Relaxed point defects in ZnGeIn2N4 (I-42m)

Each is one defect in a periodic cell, named by the atoms that it adds and removes. Nearby atoms may have rearranged, and its site needn't be the most stable one. Unless it was free, the lattice is the bulk crystal's, which may come from another functional.

One interstitial N atom (Ge8In16N33Zn8, charge +3), loosely relaxed in r2SCAN:
65
Lattice="-9.5481 0 0 0 -9.5481 0 -4.774 -4.774 9.3954" pbc="T T T"
Zn -4.74 -9.531 0.008
Zn -0.063 -9.539 0.005
Zn -8.524 -4.749 0.037
Ge -7.059 -2.278 0.029
N -0.924 -4.719 0.116
Ge -2.578 -2.346 0.143
N -1.495 -5.761 0.762
N -8.335 -8.245 1
N -1.316 -1.328 1.04
N -3.5 -8.237 1.053
N -6.068 -6.062 1.056
N -3.646 -3.496 1.116
N -5.984 -1.158 1.056
N -8.023 -3.361 1.205
In -7.195 -9.497 2.347
In -9.563 -7.098 2.293
In -9.541 -2.403 2.35
In -2.405 -9.543 2.354
In -4.795 -7.168 2.373
In -7.063 -4.806 2.49
In -2.554 -4.649 2.509
In -4.885 -2.328 2.454
N -8.437 -10.648 3.631
N -10.685 -8.373 3.589
N -8.471 -5.886 3.643
N -3.682 -10.629 3.676
N -5.917 -8.415 3.672
N -3.701 -5.911 3.71
N -10.669 -3.657 3.656
N -5.875 -3.662 3.776
Ge -9.56 -9.516 4.615
Zn -7.206 -11.935 4.711
Zn -2.434 -11.921 4.688
Ge -4.808 -9.523 4.707
Zn -7.174 -7.166 4.704
Zn -2.401 -7.153 4.707
Ge -9.578 -4.792 4.701
Ge -4.782 -4.794 4.799
N -10.672 -10.641 5.627
N -5.901 -10.655 5.748
N -8.477 -8.403 5.694
N -10.695 -5.892 5.736
N -8.456 -3.68 5.725
N -3.704 -8.423 5.766
N -5.903 -5.939 5.823
N -3.664 -3.658 5.781
In -9.681 -11.989 6.938
In -7.338 -9.667 6.915
In -11.85 -9.504 6.93
In -9.565 -7.147 7.023
In -7.174 -4.757 7.047
In -4.775 -11.904 7.061
In -4.78 -7.215 7.131
In -11.972 -4.813 7.064
N -12.852 -10.907 8.243
N -8.469 -10.832 8.259
N -8.259 -6.08 8.335
N -10.789 -13.135 8.351
N -6.096 -12.978 8.371
N -10.838 -8.24 8.35
N -13.098 -6.063 8.417
N -6.261 -8.663 8.599
Ge -7.378 -11.944 9.248
Ge -11.858 -12.02 9.39
Zn -9.633 -9.549 9.384

One interstitial N atom (Ge8In16N33Zn8, charge -1), loosely relaxed in r2SCAN:
65
Lattice="-9.5481 0 0 0 -9.5481 0 -4.774 -4.774 9.3954" pbc="T T T"
Zn -4.731 -9.548 0.005
Zn -9.522 -4.763 0.005
N -8.244 -8.265 1.048
N -3.468 -8.264 1.043
N -6.072 -6.095 1.047
N -1.25 -6.035 1.035
N -8.243 -3.492 1.041
N -6.016 -1.269 1.034
N -1.059 -1.082 0.967
N -4.001 -4.021 1.361
N -2.909 -2.93 1.416
In -7.151 -9.555 2.346
In -2.375 -9.615 2.319
In -9.533 -7.17 2.345
In -9.586 -2.396 2.322
In -4.736 -7.132 2.353
In -2.368 -4.855 2.435
In -7.103 -4.757 2.35
In -4.834 -2.386 2.437
N -8.43 -10.672 3.648
N -10.651 -8.454 3.642
N -5.874 -8.429 3.643
N -8.402 -5.895 3.64
N -3.663 -10.643 3.695
N -10.615 -3.686 3.689
N -3.646 -5.967 3.778
N -5.943 -3.665 3.779
Zn -7.184 -11.911 4.733
Ge -9.53 -9.55 4.688
Ge -4.762 -9.523 4.703
Zn -11.886 -7.206 4.727
Zn -7.139 -7.16 4.684
Ge -9.498 -4.788 4.7
Ge -4.765 -4.79 4.721
Zn -11.917 -2.395 4.663
N -10.645 -10.664 5.726
N -5.886 -10.629 5.741
N -8.415 -8.434 5.729
N -3.634 -8.443 5.747
N -10.602 -5.909 5.738
N -8.431 -3.659 5.749
N -3.636 -3.661 5.736
N -5.882 -5.902 5.759
In -9.542 -11.943 7.031
In -4.746 -11.907 7.009
In -11.922 -9.564 7.032
In -4.706 -7.142 7.019
In -11.879 -4.773 7.009
In -7.121 -4.729 7.021
In -7.139 -9.518 7.061
In -9.493 -7.161 7.066
N -6.011 -13.004 8.324
N -8.245 -10.843 8.309
N -10.82 -8.272 8.312
N -5.981 -8.243 8.324
N -12.98 -6.036 8.322
N -8.214 -6.004 8.323
N -10.798 -13.055 8.354
N -13.028 -10.827 8.351
Zn -14.201 -14.226 9.324
Zn -9.635 -9.663 9.295
Ge -6.953 -6.98 9.34
Ge -11.925 -11.952 9.393
Ge -7.135 -11.925 9.388
Ge -11.901 -7.161 9.388

One interstitial N atom (Ge8In16N33Zn8, charge -3), loosely relaxed in r2SCAN:
65
Lattice="-9.5481 0 0 0 -9.5481 0 -4.774 -4.774 9.3954" pbc="T T T"
Zn -4.767 -4.779 0.233
N -8.368 -8.372 1.035
N -3.505 -8.26 1.031
N -6.242 -6.242 0.961
N -1.285 -6.04 1.03
N -8.262 -3.504 1.028
N -3.302 -3.301 0.963
N -6.041 -1.283 1.028
N -1.173 -1.176 1.036
In -2.402 -9.55 2.34
In -7.142 -9.55 2.344
In -9.544 -7.145 2.34
In -9.543 -2.404 2.344
In -4.731 -7.034 2.378
N -4.758 -4.786 2.384
In -2.512 -4.815 2.377
In -7.029 -4.735 2.369
In -4.811 -2.517 2.368
N -3.68 -10.672 3.632
N -10.623 -8.472 3.643
N -5.867 -8.427 3.637
N -8.421 -5.867 3.632
N -10.666 -3.68 3.635
N -8.467 -10.627 3.65
N -6.131 -3.416 3.933
N -3.416 -6.13 3.965
Ge -4.77 -4.774 4.421
Ge -4.772 -9.551 4.691
Ge -9.546 -9.55 4.719
Zn -7.171 -7.171 4.67
Ge -9.544 -4.776 4.691
Zn -2.375 -2.376 4.666
Zn -7.309 -11.786 4.833
Zn -11.775 -7.323 4.827
N -5.884 -5.874 5.615
N -3.669 -3.661 5.615
N -10.663 -10.66 5.762
N -5.927 -10.549 5.79
N -3.614 -8.546 5.784
N -8.435 -8.432 5.762
N -10.548 -5.935 5.783
N -8.545 -3.62 5.789
In -4.807 -11.962 6.899
In -4.735 -7.132 6.889
In -11.959 -4.811 6.888
In -7.132 -4.738 6.9
In -9.603 -11.928 7.137
In -11.928 -9.605 7.14
In -7.167 -9.49 7.137
In -9.489 -7.167 7.141
N -10.901 -13.144 8.298
N -6.056 -13.037 8.28
N -13.139 -10.903 8.302
N -5.951 -8.192 8.297
N -13.034 -6.059 8.272
N -8.19 -5.955 8.302
N -8.292 -10.802 8.4
N -10.8 -8.295 8.403
Ge -12.056 -12.064 9.342
Ge -7.029 -7.036 9.344
Zn -4.769 -4.776 9.312
Ge -7.147 -11.947 9.38
Zn -4.773 -9.547 9.377
Ge -11.944 -7.149 9.377
Zn -9.546 -4.773 9.378

One interstitial N atom (Ge8In16N33Zn8, charge +2, atomic moments summing to 0.7 μB), loosely relaxed in r2SCAN:
65
Lattice="-9.5481 0 0 0 -9.5481 0 -4.774 -4.774 9.3954" pbc="T T T"
N -3.473 -8.279 1.039
N -5.938 -5.965 1.045
N -1.265 -6.037 1.014
N -8.258 -3.498 1.036
N -3.503 -3.513 1.018
N -6.014 -1.275 1.02
N -1.316 -1.334 1.042
N -8.919 -8.54 1.09
N -7.767 -8.197 1.097
In -2.385 -9.572 2.345
In -7.139 -4.751 2.35
In -2.401 -4.736 2.34
In -9.534 -2.391 2.339
In -4.731 -2.412 2.344
In -4.721 -7.159 2.355
In -6.946 -9.749 2.567
In -9.807 -6.989 2.579
N -10.649 -3.66 3.643
N -8.43 -10.684 3.677
N -3.643 -10.674 3.66
N -10.699 -8.47 3.705
N -5.819 -8.416 3.695
N -8.411 -5.882 3.654
N -3.628 -5.881 3.659
N -5.859 -3.663 3.658
Ge -9.523 -9.552 4.716
Ge -4.716 -9.558 4.724
Zn -7.14 -7.166 4.693
Zn -2.417 -7.134 4.743
Ge -9.544 -4.753 4.697
Ge -4.747 -4.777 4.7
Zn -11.921 -2.393 4.692
Zn -7.11 -2.425 4.722
N -10.643 -10.67 5.727
N -5.853 -10.666 5.738
N -8.41 -8.431 5.729
N -3.632 -8.423 5.743
N -10.645 -5.879 5.731
N -5.868 -5.897 5.718
N -8.405 -3.667 5.7
N -3.636 -3.661 5.736
In -9.465 -11.918 6.982
In -4.743 -11.946 7.039
In -11.891 -9.512 7.008
In -7.131 -9.55 7.03
In -9.53 -7.158 7.033
In -4.774 -7.183 7.025
In -11.915 -4.764 7.042
In -7.177 -4.807 6.989
N -6.063 -13.064 8.3
N -10.739 -13.033 8.319
N -13.001 -10.806 8.341
N -8.243 -10.824 8.34
N -10.81 -8.258 8.345
N -8.256 -6.057 8.339
N -6.024 -8.291 8.351
N -13.053 -6.033 8.351
Zn -5.053 -5.034 9.148
Ge -11.661 -11.712 9.221
Ge -7.153 -11.952 9.376
Zn -14.296 -9.54 9.392
Zn -9.486 -9.505 9.361
Ge -11.928 -7.163 9.39
Ge -7.172 -7.201 9.37
Zn -9.49 -4.779 9.385

One interstitial N atom (Ge8In16N33Zn8, charge -2, atomic moments summing to 0.8 μB), relaxed in r2SCAN:
65
Lattice="-9.5481 0 0 0 -9.5481 0 -4.774 -4.774 9.3954" pbc="T T T"
Zn -4.771 -4.78 0.153
N -8.332 -8.336 1.03
N -3.508 -8.263 1.027
N -6.174 -6.174 0.959
N -1.283 -6.039 1.026
N -8.261 -3.508 1.026
N -3.374 -3.375 0.955
N -6.037 -1.283 1.026
N -1.209 -1.214 1.029
In -7.144 -9.551 2.335
In -2.399 -9.548 2.332
In -9.546 -7.147 2.333
In -9.542 -2.403 2.334
In -4.739 -7.069 2.379
In -2.477 -4.807 2.377
In -7.065 -4.742 2.376
In -4.803 -2.481 2.375
N -4.765 -4.779 2.592
N -3.671 -10.668 3.635
N -8.477 -10.618 3.63
N -10.616 -8.48 3.626
N -5.874 -8.43 3.637
N -8.424 -5.877 3.636
N -10.663 -3.673 3.635
N -3.405 -6.14 3.905
N -6.142 -3.404 3.893
Ge -4.771 -4.771 4.502
Ge -4.771 -9.55 4.688
Ge -9.546 -9.548 4.708
Zn -7.168 -7.171 4.674
Ge -9.544 -4.776 4.687
Zn -2.374 -2.377 4.669
Zn -7.327 -11.769 4.799
Zn -11.763 -7.332 4.795
N -5.879 -5.874 5.638
N -3.668 -3.663 5.639
N -10.661 -10.66 5.753
N -5.92 -10.578 5.77
N -3.624 -8.515 5.766
N -8.435 -8.433 5.753
N -10.579 -5.923 5.766
N -8.517 -3.628 5.77
In -4.801 -11.955 6.934
In -4.742 -7.138 6.929
In -11.955 -4.804 6.928
In -7.138 -4.744 6.933
In -9.588 -11.932 7.11
In -11.93 -9.589 7.111
In -7.163 -9.506 7.111
In -9.504 -7.164 7.111
N -10.881 -13.12 8.307
N -6.049 -13.045 8.298
N -13.114 -10.882 8.308
N -5.973 -8.213 8.307
N -13.037 -6.055 8.293
N -8.21 -5.979 8.307
N -8.281 -10.813 8.38
N -10.807 -8.286 8.381
Ge -12.016 -12.022 9.348
Ge -7.072 -7.078 9.347
Zn -4.768 -4.776 9.342
Ge -7.148 -11.946 9.38
Zn -4.771 -9.548 9.376
Ge -11.939 -7.153 9.379
Zn -9.545 -4.774 9.375

One interstitial Zn atom (Ge8In16N32Zn9, charge +2), loosely relaxed in r2SCAN:
65
Lattice="-9.5481 0 0 0 -9.5481 0 -4.774 -4.774 9.3954" pbc="T T T"
Zn -4.776 -9.535 0.014
Zn -0.109 -9.534 0.018
Ge -7.214 -7.323 0.017
Ge -2.442 -7.164 0.02
Zn -7.226 -4.755 0.021
Zn -4.638 -4.758 0.016
Zn -0.254 -4.756 0.022
Ge -2.442 -2.356 0.018
Ge -7.215 -2.192 0.018
N -8.369 -8.312 1.066
N -3.557 -8.251 1.065
N -6.177 -6.062 1.092
N -1.346 -6.047 1.075
N -3.54 -3.469 1.074
N -8.261 -3.449 1.094
N -1.332 -1.266 1.066
N -6.065 -1.202 1.069
In -7.216 -9.53 2.392
In -2.443 -9.532 2.372
In -9.607 -7.156 2.372
In -4.809 -7.147 2.386
In -2.441 -4.757 2.388
In -9.624 -2.368 2.391
In -4.823 -2.36 2.372
In -7.215 -4.758 2.645
N -8.471 -10.663 3.665
N -3.718 -10.636 3.678
N -10.713 -8.429 3.674
N -5.958 -8.4 3.663
N -8.534 -5.92 3.738
N -3.72 -5.855 3.675
N -10.711 -3.661 3.678
N -5.895 -3.597 3.735
Zn -7.221 -11.899 4.743
Ge -9.575 -9.538 4.685
Ge -4.854 -9.526 4.686
Zn -7.205 -7.165 4.743
Zn -2.438 -7.125 4.677
Ge -9.63 -4.767 4.749
Ge -4.8 -4.752 4.747
Zn -2.449 -2.389 4.682
N -10.671 -10.691 5.695
N -3.76 -8.368 5.695
N -5.94 -10.628 5.755
N -8.493 -8.431 5.753
N -10.739 -5.892 5.766
N -5.94 -5.862 5.753
N -8.492 -3.652 5.752
N -3.7 -3.622 5.767
In -11.99 -9.532 6.789
In -4.851 -11.919 7.044
In -7.218 -9.531 7.044
In -9.584 -7.144 7.042
In -11.99 -4.756 7.039
In -9.596 -11.93 7.058
In -4.834 -7.134 7.059
In -7.216 -4.759 7.058
N -13.028 -10.84 8.336
N -10.946 -8.228 8.343
N -10.835 -13.088 8.364
N -6.104 -13.025 8.366
N -8.312 -10.823 8.359
N -6.119 -8.242 8.358
N -13.143 -5.976 8.362
N -8.328 -6.043 8.364

One interstitial Ge atom (Ge9In16N32Zn8, charge +4), relaxed in r2SCAN:
65
Lattice="-9.5481 0 0 0 -9.5481 0 -4.774 -4.774 9.3954" pbc="T T T"
Zn -4.858 -9.534 0.017
Zn -0.096 -9.533 0.021
Zn -6.103 -4.761 0.014
Zn -3.727 -4.751 0.004
Ge -0.091 -4.76 0.02
Ge -7.367 -7.248 0.069
Ge -2.363 -2.282 0.064
N -3.533 -8.223 1.033
N -1.265 -5.936 1.012
N -8.452 -3.585 1.007
N -6.192 -1.287 1.03
N -8.458 -8.303 1.095
N -1.279 -1.221 1.094
N -6.334 -6.14 1.202
N -3.407 -3.385 1.188
In -7.268 -9.541 2.375
In -2.46 -9.525 2.376
In -9.633 -7.171 2.447
In -4.827 -7.152 2.362
In -4.898 -2.364 2.359
In -9.641 -2.349 2.444
In -2.389 -4.754 2.543
In -7.341 -4.763 2.567
N -3.743 -10.654 3.623
N -5.986 -8.411 3.62
N -8.505 -10.648 3.706
N -10.769 -8.42 3.707
N -3.746 -5.877 3.67
N -5.975 -3.637 3.672
N -8.581 -5.901 3.767
N -10.697 -3.622 3.754
Ge -4.865 -9.532 4.621
Zn -7.261 -11.933 4.73
Zn -2.488 -11.911 4.691
Ge -9.636 -9.534 4.722
Zn -7.237 -7.159 4.699
Zn -2.466 -7.128 4.728
Ge -4.86 -4.758 4.708
Ge -9.642 -4.759 4.811
N -5.923 -10.67 5.673
N -3.81 -8.384 5.667
N -5.996 -5.867 5.725
N -3.733 -3.64 5.726
N -10.756 -10.654 5.756
N -8.522 -8.413 5.76
N -10.766 -5.88 5.81
N -8.521 -3.635 5.807
In -12.115 -9.524 6.865
In -7.161 -9.537 6.882
In -4.867 -11.941 6.989
In -4.861 -7.118 6.988
In -9.674 -11.924 7.068
In -9.604 -7.138 7.067
In -7.234 -4.761 7.056
In -12.043 -4.748 7.056
N -8.177 -10.911 8.239
N -11.11 -8.146 8.231
N -6.049 -13.068 8.34
N -13.231 -5.986 8.337
N -10.964 -13.001 8.402
N -13.223 -10.704 8.426
N -6.042 -8.356 8.424
N -8.308 -6.066 8.397
Ge -7.134 -12.006 9.372
Ge -12.142 -7.044 9.368

One interstitial Ge atom (Ge9In16N32Zn8, charge +2), loosely relaxed in r2SCAN:
65
Lattice="-9.5481 0 0 0 -9.5481 0 -4.774 -4.774 9.3954" pbc="T T T"
Zn -0.091 -9.544 0.012
Zn -4.763 -4.771 0.002
Ge -2.519 -2.352 0.032
Zn -7.574 -4.666 0.093
Ge -7.043 -2.134 0.063
Ge -0.502 -4.659 0.238
N -8.355 -8.282 1.033
N -1.482 -6.078 1.034
N -6.184 -6.01 1.044
N -1.331 -1.305 1.039
N -3.559 -8.262 1.07
N -3.605 -3.481 1.071
N -5.924 -1.059 1.057
N -7.804 -3.201 1.382
In -9.609 -7.141 2.33
In -9.551 -2.418 2.334
In -2.44 -9.561 2.357
In -7.209 -9.519 2.371
In -4.832 -7.152 2.36
In -2.523 -4.724 2.436
In -4.874 -2.35 2.398
In -7.111 -4.79 2.688
N -8.474 -10.651 3.639
N -10.717 -8.415 3.626
N -3.711 -10.641 3.684
N -5.953 -8.399 3.669
N -8.523 -5.926 3.707
N -3.733 -5.891 3.687
N -10.706 -3.658 3.656
N -5.843 -3.617 3.815
Ge -9.583 -9.53 4.638
Zn -7.221 -11.899 4.714
Ge -4.839 -9.523 4.689
Zn -2.438 -7.15 4.673
Ge -9.628 -4.782 4.721
Zn -2.445 -2.387 4.678
Zn -7.198 -7.18 4.75
Ge -4.769 -4.78 4.8
N -10.674 -10.675 5.653
N -5.935 -10.636 5.743
N -8.512 -8.427 5.723
N -3.743 -8.387 5.722
N -10.74 -5.899 5.746
N -8.487 -3.667 5.72
N -5.908 -5.911 5.796
N -3.665 -3.639 5.794
In -11.94 -9.527 6.821
In -9.622 -11.94 6.992
In -4.842 -11.918 7.039
In -7.285 -9.589 6.979
In -9.606 -7.166 7.026
In -7.21 -4.772 7.024
In -4.804 -7.181 7.116
In -11.977 -4.782 7.061
N -10.812 -13.083 8.337
N -12.957 -10.873 8.267
N -8.374 -10.831 8.329
N -8.331 -6.052 8.322
N -6.114 -13.036 8.351
N -10.931 -8.266 8.379
N -6.214 -8.321 8.354
N -13.094 -6.024 8.412
Ge -7.302 -11.984 9.349
Zn -9.492 -14.257 9.37
Ge -11.944 -12.069 9.387

One interstitial In atom (Ge8In17N32Zn8, charge +3), loosely relaxed in r2SCAN:
65
Lattice="-9.5481 0 0 0 -9.5481 0 -4.774 -4.774 9.3954" pbc="T T T"
Zn -4.812 -9.528 0.026
Zn -0.125 -9.525 0.025
Ge -2.457 -7.195 0.029
In -0.18 -4.752 0.014
Zn -6.876 -4.747 0.029
Zn -4.44 -4.731 0.007
Ge -2.458 -2.303 0.024
Ge -7.244 -7.33 0.063
N -8.418 -8.312 1.086
N -3.568 -8.274 1.066
N -1.4 -6.068 1.132
N -8.23 -3.49 1.071
N -3.519 -3.427 1.103
N -1.315 -1.267 1.074
N -6.104 -1.199 1.062
N -6.223 -6.132 1.178
In -7.232 -9.522 2.401
In -2.452 -9.549 2.383
In -9.631 -7.182 2.429
In -4.792 -7.167 2.409
In -9.596 -2.353 2.405
In -4.866 -2.344 2.373
In -2.473 -4.735 2.453
In -7.228 -4.786 2.664
N -8.476 -10.653 3.687
N -3.736 -10.644 3.679
N -10.751 -8.44 3.705
N -5.971 -8.401 3.671
N -3.741 -5.855 3.698
N -10.705 -3.638 3.678
N -5.921 -3.592 3.731
N -8.565 -5.913 3.752
Zn -2.457 -11.925 4.684
Ge -9.6 -9.544 4.699
Ge -4.866 -9.529 4.684
Zn -7.221 -7.162 4.734
Zn -2.45 -7.114 4.7
Ge -4.825 -4.737 4.748
Zn -7.238 -11.902 4.752
Ge -9.644 -4.749 4.762
N -10.697 -10.687 5.717
N -8.513 -8.421 5.742
N -3.79 -8.36 5.694
N -5.98 -5.838 5.74
N -5.934 -10.639 5.762
N -10.754 -5.875 5.77
N -8.513 -3.633 5.767
N -3.701 -3.624 5.759
In -12.003 -9.491 6.783
In -4.826 -11.924 7.036
In -7.243 -9.542 6.99
In -9.566 -7.107 7.026
In -4.859 -7.097 7.018
In -12.004 -4.752 7.048
In -9.636 -11.931 7.076
In -7.225 -4.727 7.062
N -8.293 -10.842 8.346
N -6.181 -8.2 8.312
N -10.988 -8.145 8.272
N -10.873 -13.076 8.388
N -6.09 -13.005 8.372
N -13 -10.794 8.372
N -13.189 -5.965 8.358
N -8.343 -6.003 8.373
Ge -12.018 -6.947 9.386

One interstitial In atom (Ge8In17N32Zn8, charge +1), loosely relaxed in r2SCAN:
65
Lattice="-9.5481 0 0 0 -9.5481 0 -4.774 -4.774 9.3954" pbc="T T T"
Zn -9.539 -9.542 0.009
Zn -4.886 -9.541 0.017
Ge -7.055 -7.247 0.006
Zn -8.481 -4.782 0.016
Zn -4.787 -4.761 0.015
In -1.323 -4.74 0.031
Ge -7.049 -2.294 0.015
Ge -2.553 -7.342 0.068
N -8.273 -8.248 1.039
N -3.453 -3.507 1.033
N -1.305 -1.268 0.998
N -3.667 -8.414 1.073
N -6.023 -6.056 1.061
N -6.007 -1.22 1.099
N -8 -3.373 1.199
N -1.752 -6.33 1.409
In -9.582 -7.143 2.349
In -9.566 -2.419 2.29
In -2.416 -9.56 2.357
In -7.173 -9.53 2.378
In -4.758 -7.179 2.41
In -4.777 -2.371 2.383
In -7.063 -4.811 2.488
In -2.534 -4.736 2.629
N -8.46 -10.684 3.606
N -10.705 -8.448 3.629
N -3.656 -10.667 3.693
N -5.906 -8.436 3.704
N -8.455 -5.884 3.66
N -10.657 -3.622 3.681
N -5.848 -3.63 3.718
N -3.765 -5.909 3.802
Ge -9.59 -9.57 4.604
Zn -11.957 -11.921 4.747
Ge -4.776 -9.551 4.714
Zn -2.394 -7.172 4.697
Zn -7.167 -7.143 4.721
Ge -9.549 -4.757 4.704
Zn -7.187 -2.387 4.661
Ge -4.821 -4.748 4.812
N -8.534 -8.41 5.613
N -10.623 -10.681 5.7
N -5.883 -10.689 5.733
N -10.682 -5.875 5.709
N -8.431 -3.639 5.725
N -3.682 -8.425 5.761
N -5.936 -5.87 5.79
N -3.684 -3.635 5.802
In -7.306 -9.584 6.797
In -11.835 -9.498 6.928
In -9.556 -11.941 7.04
In -9.525 -7.134 6.996
In -11.946 -4.783 7.037
In -4.788 -11.898 7.114
In -4.808 -7.166 7.071
In -7.188 -4.749 7.057
N -6.536 -7.974 7.994
N -12.774 -10.942 8.204
N -10.783 -13.097 8.323
N -10.79 -8.249 8.349
N -8.448 -5.89 8.339
N -6.071 -13.041 8.414
N -8.224 -10.811 8.381
N -13.044 -6.063 8.38
Ge -7.337 -6.96 9.34

One interstitial In atom (Ge8In17N32Zn8, charge +2, atomic moments summing to 0.7 μB), loosely relaxed in r2SCAN:
65
Lattice="-9.5481 0 0 0 -9.5481 0 -4.774 -4.774 9.3954" pbc="T T T"
Zn -9.545 -9.544 0.01
Zn -4.868 -9.545 0.019
Ge -7.071 -7.261 0.011
Zn -8.394 -4.782 0.01
Zn -4.79 -4.771 0.009
Ge -7.077 -2.287 0.013
Ge -2.535 -7.345 0.06
N -8.267 -8.273 1.043
N -3.419 -3.528 1.027
N -1.31 -1.248 1.013
N -3.659 -8.377 1.083
N -6.063 -6.037 1.053
N -6.006 -1.241 1.093
N -8.083 -3.369 1.188
N -1.645 -6.302 1.359
In -9.598 -2.385 2.329
In -7.166 -9.552 2.383
In -2.427 -9.547 2.368
In -9.539 -7.173 2.376
In -4.803 -7.168 2.405
In -4.756 -2.386 2.37
In -7.084 -4.786 2.501
In -2.518 -4.758 2.633
N -8.463 -10.674 3.626
N -10.708 -8.439 3.635
N -3.659 -10.67 3.688
N -5.919 -8.438 3.704
N -8.454 -5.879 3.67
N -10.663 -3.63 3.688
N -5.847 -3.622 3.707
N -3.768 -5.922 3.783
Ge -9.595 -9.559 4.62
Zn -2.412 -11.923 4.742
Ge -4.78 -9.554 4.704
Zn -2.396 -7.17 4.699
Zn -7.171 -7.137 4.719
Ge -9.553 -4.758 4.714
Zn -7.187 -2.385 4.667
Ge -4.819 -4.752 4.794
N -8.547 -8.384 5.631
N -10.623 -10.686 5.707
N -5.892 -10.682 5.728
N -3.681 -8.433 5.748
N -10.695 -5.869 5.713
N -8.429 -3.641 5.729
N -5.933 -5.871 5.779
N -3.688 -3.638 5.789
In -7.301 -9.557 6.777
In -11.856 -9.521 6.917
In -9.532 -11.929 7.045
In -9.576 -7.139 7.012
In -4.767 -7.139 7.04
In -11.941 -4.76 7.038
In -4.82 -11.925 7.084
In -7.195 -4.765 7.051
N -6.445 -7.987 8.038
N -12.839 -10.956 8.219
N -10.77 -13.08 8.329
N -8.437 -5.925 8.336
N -6.078 -13.059 8.406
N -8.194 -10.786 8.391
N -10.831 -8.272 8.364
N -13.042 -6.042 8.375
In -6.108 -9.533 9.393
Ge -7.317 -6.961 9.361

N in place of one Zn atom (Ge8In16N33Zn7, charge +1), loosely relaxed in r2SCAN:
64
Lattice="-9.5481 0 0 0 -9.5481 0 -4.774 -4.774 9.3954" pbc="T T T"
Zn -4.821 -9.545 0.009
Ge -7.129 -7.123 0.027
Zn -9.547 -4.807 0.012
N -0.39 -0.365 0.284
N -1.1 -1.067 0.863
N -3.528 -8.28 1.038
N -5.993 -5.982 1.034
N -1.302 -6.046 1.038
N -8.284 -3.519 1.038
N -6.054 -1.296 1.038
N -3.487 -3.478 1.085
N -8.123 -8.112 1.183
In -7.157 -9.535 2.321
In -9.544 -7.15 2.324
In -4.817 -7.138 2.364
In -7.149 -4.811 2.369
In -2.386 -4.797 2.364
In -4.808 -2.385 2.364
In -2.52 -9.355 2.52
In -9.368 -2.5 2.504
N -3.658 -10.688 3.658
N -8.406 -10.632 3.679
N -5.874 -8.453 3.667
N -10.636 -8.404 3.678
N -8.458 -5.874 3.674
N -3.669 -5.882 3.664
N -5.891 -3.665 3.668
N -10.685 -3.648 3.654
Zn -7.126 -11.951 4.736
Zn -11.944 -11.942 4.72
Ge -4.779 -9.555 4.715
Ge -9.549 -9.548 4.714
Zn -7.167 -7.166 4.677
Zn -2.409 -7.116 4.737
Ge -9.558 -4.773 4.714
Ge -4.771 -4.768 4.716
N -10.667 -10.661 5.732
N -5.853 -10.689 5.749
N -8.433 -8.43 5.738
N -3.653 -8.446 5.723
N -5.901 -5.896 5.724
N -10.699 -5.846 5.745
N -8.454 -3.646 5.728
N -3.661 -3.655 5.754
In -7.172 -9.61 6.997
In -11.939 -9.548 7.048
In -9.618 -7.17 6.988
In -4.774 -7.157 7.019
In -7.163 -4.772 7.017
In -4.762 -11.975 7.116
In -9.554 -11.933 7.051
In -11.981 -4.76 7.116
N -6.199 -12.963 8.267
N -6.051 -8.298 8.336
N -12.962 -6.2 8.262
N -8.312 -6.048 8.326
N -10.815 -13.032 8.372
N -13.037 -10.807 8.37
N -8.311 -10.78 8.363
N -10.779 -8.308 8.361
Ge -7.377 -7.365 9.178
Ge -7.2 -11.912 9.384
Zn -9.57 -9.565 9.369
Ge -11.913 -7.198 9.379

N in place of one Zn atom (Ge8In16N33Zn7, charge +3), loosely relaxed in r2SCAN:
64
Lattice="-9.5481 0 0 0 -9.5481 0 -4.774 -4.774 9.3954" pbc="T T T"
Zn -4.833 -4.816 0.033
Ge -2.429 -2.431 0.056
Ge -2.439 -7.051 0.161
Ge -7.076 -2.413 0.159
N -8.461 -8.482 0.706
N -3.48 -8.277 1.038
N -6.134 -6.129 1.027
N -3.598 -3.596 1.012
N -8.285 -3.476 1.044
N -1.237 -6.003 1.061
N -6.002 -1.235 1.069
N -1.436 -1.431 1.184
In -7.213 -9.606 2.339
In -9.602 -7.219 2.327
In -2.385 -9.578 2.361
In -4.804 -7.182 2.358
In -7.187 -4.796 2.357
In -2.394 -4.727 2.394
In -9.583 -2.382 2.363
In -4.727 -2.392 2.393
N -5.953 -8.449 3.621
N -8.454 -5.953 3.618
N -3.673 -5.909 3.629
N -5.905 -3.674 3.63
N -8.453 -10.673 3.671
N -3.684 -10.627 3.715
N -10.67 -8.45 3.664
N -10.634 -3.686 3.714
Zn -11.905 -11.902 4.665
Ge -9.545 -9.544 4.715
Ge -4.822 -9.521 4.712
Zn -7.181 -7.177 4.688
Zn -2.412 -7.17 4.68
Ge -9.525 -4.823 4.711
Ge -4.796 -4.799 4.654
Zn -7.169 -2.416 4.679
N -5.937 -10.668 5.744
N -10.673 -5.934 5.746
N -5.901 -5.897 5.701
N -3.673 -3.673 5.675
N -10.661 -10.65 5.763
N -8.441 -8.431 5.761
N -3.728 -8.363 5.773
N -8.373 -3.724 5.774
In -4.708 -11.892 6.931
In -11.895 -4.711 6.935
In -9.507 -11.95 6.995
In -11.958 -9.499 6.998
In -7.152 -9.519 7.058
In -9.527 -7.15 7.065
In -4.843 -7.081 7.098
In -7.086 -4.845 7.094
N -10.804 -13.067 8.305
N -8.206 -10.891 8.328
N -13.069 -10.806 8.307
N -10.911 -8.192 8.333
N -6.041 -8.26 8.38
N -8.262 -6.04 8.382
N -5.476 -13.394 8.552
N -13.356 -5.52 8.555
N -13.926 -13.954 9.072
Ge -11.922 -11.924 9.251
Zn -4.764 -9.516 9.367
Zn -9.523 -4.767 9.368
